Relaxed structures from a DFT study of F on C's site next to a vacancy of C in SiC (P63mc); 4H polytype, on the C site with 4 Si at 1.89 Å and the C site with 4 Si at 1.88 to 1.90 Å

They can include metastable forms, forms that only their symmetry keeps from distorting, and reference structures, such as a clean host or a free molecule. Many lattices were held, and may come from another functional. Learned potentials proposed many of the starting structures, and made any amorphous part.

A supercell with the defect (78 C, 1 F and 80 Si atoms, charge +3), relaxed in r2SCAN:
159
Lattice="-6.1558 10.6622 0 7.6948 -2.6655 -10.0772 -12.3116 -5.3311 0" pbc="T T T"
Si 1.536 -2.625 -10.065
Si 4.623 -2.629 -10.073
Si 0.026 -0.021 -10.066
Si 3.089 0.006 -10.075
Si 1.553 2.653 -10.075
Si -0.001 5.33 -10.064
Si 3.062 5.325 -10.073
Si -0.011 -5.312 -10.043
Si -6.191 -0.027 -10.047
Si -3.066 -0.027 -10.043
Si -1.338 2.525 -9.968
Si -7.729 2.647 -10.048
Si -4.755 2.573 -9.966
Si -3.087 5.633 -9.952
C -6.141 -5.322 -8.219
C -3.062 -5.327 -8.218
C -7.707 -2.654 -8.221
C -4.605 -2.654 -8.219
C -1.534 -2.664 -8.194
C 1.544 -2.658 -8.18
C 4.624 -2.653 -8.184
C -9.238 0 -8.189
C -6.161 0 -8.176
C -3.069 -0.002 -8.178
C 0.007 -0.002 -8.182
C 3.092 0.003 -8.183
C -10.771 2.652 -8.22
C -7.697 2.664 -8.176
C -4.617 2.666 -8.152
C -1.546 2.665 -8.168
C 1.536 2.667 -8.191
C -6.152 5.339 -8.177
C -3.078 5.336 -8.164
C -0.001 5.332 -8.189
Si -4.596 -6.232 -7.627
Si -3.078 -3.554 -7.578
Si -6.157 -3.527 -7.629
Si -7.704 -0.892 -7.557
Si -4.617 -0.891 -7.562
Si 4.647 -0.864 -7.555
Si -9.243 1.773 -7.556
Si 3.086 1.781 -7.565
Si -7.696 4.445 -7.56
Si 1.542 4.444 -7.554
Si 0.008 7.115 -7.562
Si -0.001 -3.542 -7.545
Si -1.53 -0.897 -7.546
Si 1.556 -0.879 -7.543
Si -6.179 1.765 -7.524
Si -3.079 1.756 -7.528
Si 0.027 1.763 -7.53
Si -4.634 4.454 -7.529
Si -1.52 4.454 -7.541
Si -3.069 7.155 -7.521
C -6.156 -3.484 -5.773
C -10.716 4.409 -5.77
C -3.083 -3.556 -5.682
C -9.228 -3.547 -5.668
C -10.774 -0.888 -5.664
C -7.696 -0.884 -5.66
C -4.61 -0.869 -5.675
C -1.53 -0.89 -5.657
C 1.568 -0.877 -5.651
C -12.306 1.781 -5.668
C -9.234 1.776 -5.661
C -3.075 1.778 -5.652
C 0.003 1.777 -5.653
C -7.675 4.441 -5.673
C -1.539 4.446 -5.661
C -4.61 4.453 -5.652
C -6.151 7.116 -5.656
C -7.622 -6.175 -5.627
C -6.156 1.78 -5.648
C -3.057 7.133 -5.642
Si -6.003 -5.24 -5.179
Si -7.687 -2.665 -5.075
Si -4.627 -2.645 -5.099
Si -10.771 2.672 -5.074
Si -9.223 5.314 -5.098
Si -9.193 -5.314 -5.04
Si -10.766 -2.662 -5.042
Si -1.545 -2.67 -5.046
Si -12.308 0.004 -5.043
Si -9.234 0 -5.047
Si -6.155 0.001 -5.04
Si -3.073 -0.003 -5.037
Si 0.013 -0.004 -5.035
Si -13.814 2.698 -5.036
Si -7.697 2.668 -5.039
Si -4.614 2.67 -5.03
Si -1.538 2.667 -5.033
Si -6.157 5.337 -5.036
Si -3.07 5.344 -5.032
Si -4.612 8.01 -5.031
C -10.77 -2.672 -3.154
C -7.672 -2.691 -3.158
C -4.69 -2.725 -3.187
C -12.319 0 -3.155
C -9.234 -0.002 -3.156
C 0.008 -0.012 -3.15
C -10.787 2.693 -3.16
C -1.546 2.656 -3.153
C -9.327 5.297 -3.188
C -7.723 7.98 -3.15
C -9.185 -5.336 -3.139
C -6.159 -0.003 -3.148
C -3.097 -0.035 -3.149
C -13.834 2.709 -3.138
C -7.704 2.664 -3.148
C -4.62 2.668 -3.148
C -6.199 5.331 -3.147
C -3.086 5.346 -3.15
Si -11.12 6.02 -3.144
C -4.622 7.999 -3.147
Si -10.77 -4.443 -2.517
Si -12.317 -1.786 -2.527
Si -9.245 -1.783 -2.521
Si -6.157 -1.777 -2.539
Si -3.122 -1.834 -2.544
Si -13.85 0.889 -2.516
Si -10.783 0.875 -2.522
Si -7.696 0.887 -2.526
Si -4.618 0.887 -2.524
Si -1.545 0.87 -2.529
Si -9.239 3.549 -2.537
Si -15.399 3.55 -2.505
Si -6.163 3.552 -2.522
Si -3.079 3.556 -2.523
Si -7.77 6.209 -2.542
Si -4.642 6.222 -2.525
Si -6.171 8.871 -2.523
Si -7.731 -4.408 -2.428
Si -12.302 3.497 -2.426
C -10.769 -4.449 -0.631
C -12.306 -1.778 -0.64
C -9.223 -1.781 -0.634
C -6.163 -1.782 -0.629
C -13.853 0.89 -0.63
C -10.769 0.891 -0.635
C -7.699 0.885 -0.629
C -4.617 0.892 -0.625
C -1.536 0.882 -0.638
C -12.309 3.543 -0.571
C -9.244 3.546 -0.628
C -15.395 3.55 -0.614
C -6.156 3.55 -0.623
C -3.077 3.556 -0.635
C -13.84 6.222 -0.572
C -7.738 6.219 -0.634
C -4.634 6.223 -0.636
C -9.246 8.863 -0.634
C -6.171 8.87 -0.633
F -10.89 6.071 -0.362
Si -10.77 -2.666 -0.014
Si -12.309 -0.003 -0.015
Si -9.234 -0.004 0.001
Si -1.537 2.669 -0.021
Si -3.092 5.331 -0.017
Si -6.159 10.647 -0.016
